Relaxed surfaces of NiHfLi2O4 (P4122)

Miller indices refer to the conventional cell with roughly a = 5.9 Å, c = 9.0 Å. A slab's termination, or an adsorbate's site, needn't be the most stable one. Unless it was free, the lattice is the bulk crystal's, which may come from another functional.

A (110) slab (24 Hf, 48 Li, 24 Ni and 96 O atoms), relaxed in r2SCAN+U:
192
Lattice="8.8312 0 0 0 16.7306 0 0 0 25.6264" pbc="T T F"
Li 8.726 0.974 7.493
O 8.716 3.12 7.535
Li 1.937 3.165 7.519
O 4.604 3.189 7.514
Li 0.271 5.2 7.52
O 2.323 5.245 7.535
O 6.435 5.176 7.514
Li 2.311 7.391 7.493
Li 8.726 9.34 7.493
Li 1.937 11.53 7.519
O 8.716 11.485 7.535
O 4.605 11.554 7.514
O 6.435 13.542 7.514
Li 0.271 13.565 7.52
O 2.323 13.611 7.535
Li 2.311 15.756 7.493
O 2.411 1.057 7.572
O 6.502 1.069 7.571
O 4.538 7.297 7.571
O 8.629 7.308 7.572
O 2.411 9.422 7.572
O 6.502 9.434 7.571
O 4.538 15.662 7.571
O 8.628 15.674 7.572
Ni 4.451 1.041 7.664
Hf 6.724 3.111 7.726
Hf 4.316 5.255 7.726
Ni 6.588 7.324 7.664
Ni 4.452 9.406 7.664
Hf 6.724 11.476 7.726
Hf 4.316 13.62 7.726
Ni 6.588 15.689 7.664
Hf 2.205 1.141 9.537
Hf 0.003 7.224 9.537
Hf 2.205 9.507 9.537
Hf 0.003 15.589 9.537
O 0.124 0.995 9.64
O 2.084 7.37 9.64
O 0.124 9.361 9.64
O 2.084 15.735 9.64
Li 6.611 1.026 9.705
O 4.313 1.072 9.739
O 6.705 3.133 9.676
Ni 0.014 3.156 9.677
O 2.115 3.156 9.654
O 0.094 5.209 9.654
Ni 2.193 5.209 9.677
O 4.334 5.232 9.676
Li 4.429 7.339 9.705
O 6.726 7.293 9.739
O 4.313 9.438 9.739
Li 6.611 9.392 9.705
Ni 0.014 11.522 9.677
O 2.115 11.521 9.654
O 6.705 11.498 9.676
O 0.094 13.574 9.654
Ni 2.194 13.574 9.677
O 4.334 13.598 9.676
Li 4.429 15.704 9.705
O 6.726 15.658 9.739
Li 4.426 3.185 9.769
Li 6.612 5.18 9.769
Li 4.426 11.551 9.769
Li 6.612 13.546 9.769
Li 0.036 1.02 11.732
O 2.331 1.064 11.719
O 8.726 3.113 11.738
Li 2.206 3.212 11.67
Li 0.001 5.153 11.669
O 2.313 5.253 11.738
Li 2.173 7.345 11.732
O 8.708 7.301 11.719
Li 0.036 9.386 11.732
O 2.331 9.429 11.719
O 8.726 11.478 11.738
Li 2.206 11.577 11.67
Li 0.001 13.519 11.669
O 2.313 13.618 11.738
Li 2.173 15.71 11.732
O 8.708 15.667 11.719
O 6.496 0.997 11.792
O 4.52 3.153 11.791
Ni 6.62 3.154 11.771
Ni 4.419 5.212 11.771
O 6.519 5.213 11.79
O 4.543 7.368 11.791
O 6.496 9.362 11.792
O 4.52 11.518 11.791
Ni 6.62 11.519 11.771
Ni 4.419 13.577 11.771
O 6.519 13.578 11.79
O 4.543 15.734 11.791
Hf 4.401 1.13 11.873
Hf 6.637 7.235 11.873
Hf 4.401 9.496 11.873
Hf 6.637 15.6 11.874
O 0.104 1.03 13.836
Hf 8.817 3.052 13.753
O 2.08 3.186 13.835
O 0.128 5.18 13.835
Hf 2.222 5.313 13.753
O 2.104 7.335 13.836
O 0.104 9.395 13.836
Hf 8.817 11.418 13.753
O 2.08 11.551 13.835
O 0.128 13.545 13.835
Hf 2.222 13.678 13.753
O 2.104 15.7 13.836
Ni 2.204 1.029 13.856
O 4.311 1.07 13.888
O 6.746 3.119 13.907
Li 4.452 3.162 13.894
O 4.292 5.247 13.907
Li 6.589 5.203 13.894
Ni 0.003 7.336 13.855
O 6.729 7.295 13.888
Ni 2.204 9.394 13.856
O 4.311 9.435 13.888
Li 4.452 11.528 13.894
O 6.746 11.484 13.907
O 4.293 13.612 13.907
Li 6.589 13.568 13.894
Ni 0.003 15.702 13.855
O 6.729 15.661 13.888
Li 6.622 0.971 13.957
Li 4.417 7.395 13.957
Li 6.622 9.336 13.957
Li 4.417 15.76 13.957
Li 0.01 0.997 15.857
Ni 4.43 1.026 15.949
O 8.728 3.11 15.887
Li 2.195 3.156 15.921
Li 0.014 5.209 15.922
O 2.311 5.255 15.887
Ni 6.609 7.339 15.949
Li 2.197 7.368 15.857
Li 0.01 9.363 15.857
Ni 4.43 9.392 15.949
Li 2.195 11.521 15.921
O 8.728 11.476 15.887
Li 0.014 13.574 15.922
O 2.311 13.62 15.887
Li 2.197 15.733 15.857
Ni 6.609 15.704 15.949
O 2.289 1.05 15.951
O 6.53 1.027 15.973
O 4.54 3.187 15.986
O 6.499 5.178 15.986
O 4.509 7.339 15.973
O 8.75 7.316 15.951
O 2.289 9.415 15.951
O 6.53 9.392 15.973
O 4.54 11.553 15.986
O 6.499 13.543 15.986
O 4.509 15.704 15.973
O 8.75 15.681 15.951
Hf 6.62 3.041 16.09
Hf 4.419 5.324 16.089
Hf 6.62 11.407 16.09
Hf 4.419 13.689 16.089
Hf 2.308 1.072 17.901
Hf 8.731 7.293 17.901
Hf 2.308 9.437 17.901
Hf 8.731 15.658 17.901
Ni 0.036 3.142 17.962
Ni 2.173 5.224 17.962
Ni 0.036 11.507 17.962
Ni 2.173 13.589 17.962
O 0.189 0.993 18.112
Li 6.353 1.018 18.107
O 4.301 1.063 18.091
O 2.086 3.114 18.055
O 6.827 3.126 18.055
Li 4.311 3.208 18.133
O 4.213 5.24 18.054
Li 6.726 5.157 18.134
O 0.123 5.251 18.055
Li 4.686 7.348 18.106
O 6.739 7.303 18.091
O 2.019 7.372 18.112
O 0.189 9.359 18.112
O 4.301 9.428 18.091
Li 6.353 9.383 18.107
O 2.086 11.479 18.055
O 6.827 11.491 18.055
Li 4.311 11.574 18.133
Li 6.726 13.522 18.134
O 0.123 13.617 18.055
O 4.213 13.605 18.054
O 2.019 15.737 18.112
Li 4.686 15.713 18.106
O 6.739 15.668 18.091

A (001) slab (16 Hf, 32 Li, 16 Ni and 64 O atoms), relaxed in r2SCAN+U with the first 64 atoms held:
128
Lattice="5.9152 0 0 0 11.8303 0 0 0 30.7014" pbc="T T F"
O 3.013 1.5 11.916
O 0.032 4.432 11.941
O 3.013 7.415 11.916
O 0.032 10.347 11.941
Ni 1.457 0 12.039
Li 4.556 0 12.039
Li 1.511 2.958 12.039
Hf 4.571 2.958 12.039
Ni 1.457 5.915 12.039
Li 4.556 5.915 12.039
Li 1.511 8.873 12.039
Hf 4.571 8.873 12.039
O 0.032 1.483 12.137
O 0.032 7.399 12.137
O 3.013 4.415 12.162
O 3.013 10.33 12.162
O 1.483 0.032 14.148
O 4.415 3.013 14.123
O 1.483 5.947 14.148
O 4.415 8.928 14.123
Ni 0 1.457 14.247
Li 2.958 1.511 14.247
Li 0 4.556 14.247
Hf 2.958 4.571 14.247
Ni 0 7.372 14.247
Li 2.958 7.426 14.247
Li 0 10.472 14.247
Hf 2.958 10.486 14.247
O 4.432 0.032 14.345
O 4.432 5.947 14.345
O 1.5 3.013 14.37
O 1.5 8.928 14.37
O 2.902 4.415 16.331
O 2.902 10.33 16.331
O 5.883 1.483 16.356
O 5.883 7.399 16.356
Li 1.359 0 16.455
Ni 4.458 0 16.455
Hf 1.344 2.958 16.455
Li 4.405 2.958 16.455
Li 1.359 5.915 16.455
Ni 4.458 5.915 16.455
Hf 1.344 8.873 16.455
Li 4.405 8.873 16.455
O 2.902 1.5 16.578
O 5.883 4.432 16.553
O 2.902 7.415 16.578
O 5.883 10.347 16.553
O 1.5 2.902 18.539
O 1.5 8.817 18.539
O 4.432 5.883 18.564
O 4.432 11.798 18.564
Hf 2.958 1.344 18.662
Li 0 1.359 18.662
Li 2.958 4.405 18.662
Ni 0 4.458 18.662
Li 0 7.274 18.662
Hf 2.958 7.259 18.662
Li 2.958 10.32 18.662
Ni 0 10.373 18.662
O 4.415 2.902 18.786
O 1.483 5.883 18.761
O 4.415 8.817 18.786
O 1.483 11.798 18.761
O 0.007 1.499 7.54
O 2.896 4.393 7.535
O 0.007 7.414 7.54
O 2.896 10.308 7.535
Li 1.403 5.896 7.634
Li 1.403 11.811 7.635
Hf 1.405 2.996 7.68
Li 4.413 2.986 7.691
O 5.885 4.43 7.708
Ni 4.439 5.868 7.667
Hf 1.405 8.911 7.68
Li 4.413 8.901 7.691
O 5.885 10.346 7.708
Ni 4.439 11.783 7.667
O 2.913 1.484 7.757
O 2.913 7.399 7.757
Li 5.91 1.361 9.685
O 1.493 2.907 9.672
Li 2.98 4.397 9.729
O 4.436 5.871 9.734
Li 5.91 7.276 9.685
O 1.493 8.822 9.672
Li 2.98 10.312 9.729
O 4.436 11.786 9.734
Hf 2.969 1.321 9.835
Ni 0.001 4.463 9.833
Hf 2.969 7.236 9.835
Ni 0.001 10.378 9.833
O 1.484 5.882 9.936
O 1.484 11.797 9.936
O 4.411 2.899 9.951
O 4.411 8.814 9.951
O 3.017 1.504 20.75
O 3.017 7.419 20.75
O 0.033 4.431 20.765
O 0.033 10.347 20.765
Ni 1.452 0 20.868
Hf 4.594 2.946 20.866
Ni 1.452 5.915 20.868
Hf 4.594 8.862 20.866
Li 4.554 0.005 21.017
O 0.044 1.479 20.967
Li 1.518 2.935 20.972
O 3.008 4.422 21.029
Li 4.554 5.92 21.016
O 0.044 7.394 20.967
Li 1.518 8.851 20.973
O 3.008 10.338 21.029
O 4.431 3.003 22.944
O 4.431 8.918 22.944
O 1.485 0.03 22.993
Ni 0.048 1.476 23.035
Li 2.929 1.503 23.01
Hf 2.919 4.51 23.021
O 1.485 5.945 22.993
Ni 0.048 7.391 23.035
Li 2.929 7.418 23.01
Hf 2.919 10.426 23.021
Li 0.019 4.513 23.067
Li 0.019 10.428 23.067
O 1.522 3.019 23.167
O 4.416 5.908 23.161
O 1.522 8.934 23.167
O 4.416 11.823 23.161

A (111) slab (24 Hf, 48 Li, 24 Ni and 96 O atoms), relaxed in r2SCAN+U with the first 64 atoms held:
192
Lattice="10.6292 0 0 -4.0456 15.3808 0 0 0 25.5487" pbc="T T F"
Li 1.078 3.043 11.28
Li 2.675 6.841 11.337
Li 4.37 10.734 11.28
Li 5.967 14.532 11.337
O 0.322 1.026 11.361
O 5.567 1.001 11.417
Li 6.259 2.916 11.434
O 1.934 4.888 11.381
Li 7.954 6.808 11.377
O -1.771 8.692 11.417
O 3.614 8.716 11.361
Li -1.078 10.606 11.434
O 5.226 12.578 11.381
Li 0.617 14.498 11.377
O 7.221 4.845 11.459
O -0.117 12.535 11.459
Hf 8.983 4.013 12.216
Hf 1.646 11.704 12.216
Ni 7.337 0.288 12.316
O 8.245 2.137 12.32
Ni 3.669 4.1 12.288
O -0.732 5.942 12.333
Ni 0 7.979 12.316
O 0.907 9.827 12.32
Ni 6.96 11.791 12.288
O 2.56 13.632 12.333
Hf 2.023 0.375 12.388
O 2.925 2.182 12.367
O 4.606 6.049 12.377
Hf 5.315 8.066 12.388
O 6.217 9.872 12.367
O -2.731 13.74 12.377
Ni 4.692 1.42 13.233
O 0.117 3.421 13.172
O 5.403 3.353 13.228
Hf 1.086 5.326 13.161
O 1.771 7.225 13.181
O 7.016 7.175 13.216
Ni 7.984 9.111 13.233
O -1.934 11.043 13.228
O 3.409 11.112 13.172
Hf 4.378 13.016 13.161
O -0.322 14.865 13.216
O 5.062 14.916 13.181
Ni 9.983 1.398 13.261
Hf 6.251 5.183 13.333
Ni 2.645 9.088 13.261
Hf -1.086 12.873 13.333
O 6.43 0.632 14.132
Li 7.337 2.454 14.115
O 8.07 4.482 14.09
O -0.907 8.322 14.132
Li 0 10.145 14.115
O 0.732 12.172 14.09
O 1.121 0.686 14.167
Li 2.023 2.571 14.212
O 2.731 4.544 14.188
Li -1.646 6.367 14.172
O 4.413 8.376 14.167
Li 5.315 10.261 14.212
O 6.023 12.235 14.188
Li 1.646 14.058 14.172
Li 3.669 6.484 14.269
Li -3.669 14.174 14.269
O 3.714 4.141 7.624
O 7.006 11.831 7.624
O 7.293 0.233 7.731
O 2.098 0.271 7.677
Li 2.938 2.225 7.669
O 8.991 4.081 7.721
Li -0.93 5.794 7.723
Li 4.653 6.079 7.655
O -0.044 7.923 7.731
O 5.39 7.961 7.677
Li 6.23 9.916 7.669
O 1.653 11.772 7.721
Li 2.362 13.484 7.723
Li -2.685 13.769 7.655
Li 8.334 2.346 7.783
Li 0.996 10.036 7.783
O 9.879 1.349 8.548
O 2.542 9.039 8.548
O 4.571 1.533 8.628
Ni -0.035 3.475 8.593
O 0.902 5.291 8.57
O 6.211 5.331 8.626
Hf 1.563 7.168 8.599
O 7.863 9.223 8.628
Ni 3.257 11.166 8.593
O -1.126 13.021 8.626
O 4.194 12.982 8.57
Hf 4.855 14.858 8.599
Hf 5.247 3.578 8.683
Ni 6.931 7.222 8.666
Hf -2.09 11.268 8.683
Ni -0.407 14.912 8.666
Hf 1.091 0.781 9.293
O 7.024 2.608 9.345
O 1.759 2.686 9.329
O 3.434 6.548 9.314
Hf 4.383 8.471 9.293
O -0.313 10.298 9.345
O 5.051 10.376 9.329
O 6.726 14.238 9.314
Ni 2.647 4.534 9.414
Ni 8.008 4.535 9.378
O 8.681 6.505 9.408
Ni 0.671 12.226 9.378
Ni 5.939 12.224 9.414
O 1.344 14.196 9.408
Hf 6.213 0.676 9.455
Hf -1.124 8.366 9.455
O 0.75 7.599 10.339
O 4.042 15.289 10.339
O 2.734 0.002 10.435
O -0.863 3.743 10.402
O 4.441 3.825 10.429
Li -0.012 5.563 10.386
O 6.026 7.693 10.435
O 2.429 11.434 10.402
O -2.896 11.516 10.429
Li 3.28 13.253 10.386
Li 9.096 1.798 10.484
Li 5.378 5.722 10.496
Li 1.758 9.489 10.484
Li -1.959 13.413 10.496
Li 3.713 1.888 10.55
Li 7.005 9.578 10.55
Li 1.014 7.593 14.998
Li 4.306 15.283 14.998
O 9.25 1.767 15.12
Li 4.571 3.735 15.065
Li -0.653 3.754 15.053
O 0.326 5.583 15.114
O 5.515 5.563 15.146
O 1.913 9.457 15.12
Li -2.766 11.425 15.065
Li 2.639 11.444 15.053
O -1.822 13.254 15.146
O 3.617 13.274 15.114
O 3.899 1.701 15.21
Li 6.244 7.435 15.162
O 7.191 9.391 15.21
Li -1.094 15.125 15.162
Hf 5.748 0.875 16.093
Ni 0.373 0.957 16.135
O 8.263 6.684 16.14
Hf -1.589 8.565 16.093
Ni 3.664 8.648 16.135
O 0.925 14.375 16.14
O 6.587 2.795 16.203
O 1.287 2.917 16.235
Ni 7.302 4.838 16.171
O 2.94 6.73 16.22
O -0.751 10.486 16.203
O 4.578 10.608 16.235
Ni -0.035 12.528 16.171
O 6.232 14.42 16.22
Hf 2.023 4.932 16.256
Hf 5.315 12.622 16.256
O 7.502 0.278 16.921
Hf 3.027 1.992 16.949
Hf 8.515 2.179 16.866
O 9.118 4.086 16.923
Ni -0.64 5.913 16.883
O 0.165 7.968 16.921
Hf 6.319 9.682 16.949
Hf 1.178 9.87 16.866
O 1.781 11.777 16.923
Ni 2.652 13.603 16.883
O 2.125 0.218 16.979
O 3.705 3.992 17
Ni 4.75 5.977 16.956
O 5.417 7.909 16.979
O 6.997 11.682 17
Ni -2.588 13.667 16.956
O 4.683 1.35 17.818
Li 5.493 3.562 17.765
O 6.295 5.235 17.827
Li 7.045 6.93 17.825
O 7.974 9.041 17.818
Li -1.844 11.252 17.765
O -1.042 12.925 17.827
Li -0.292 14.62 17.825
O 9.981 1.458 17.924
Li 0.106 3.476 17.894
O 0.959 5.308 17.871
Li 1.793 7.265 17.88
O 2.643 9.149 17.924
Li 3.398 11.166 17.894
O 4.251 12.999 17.871
Li 5.085 14.955 17.88
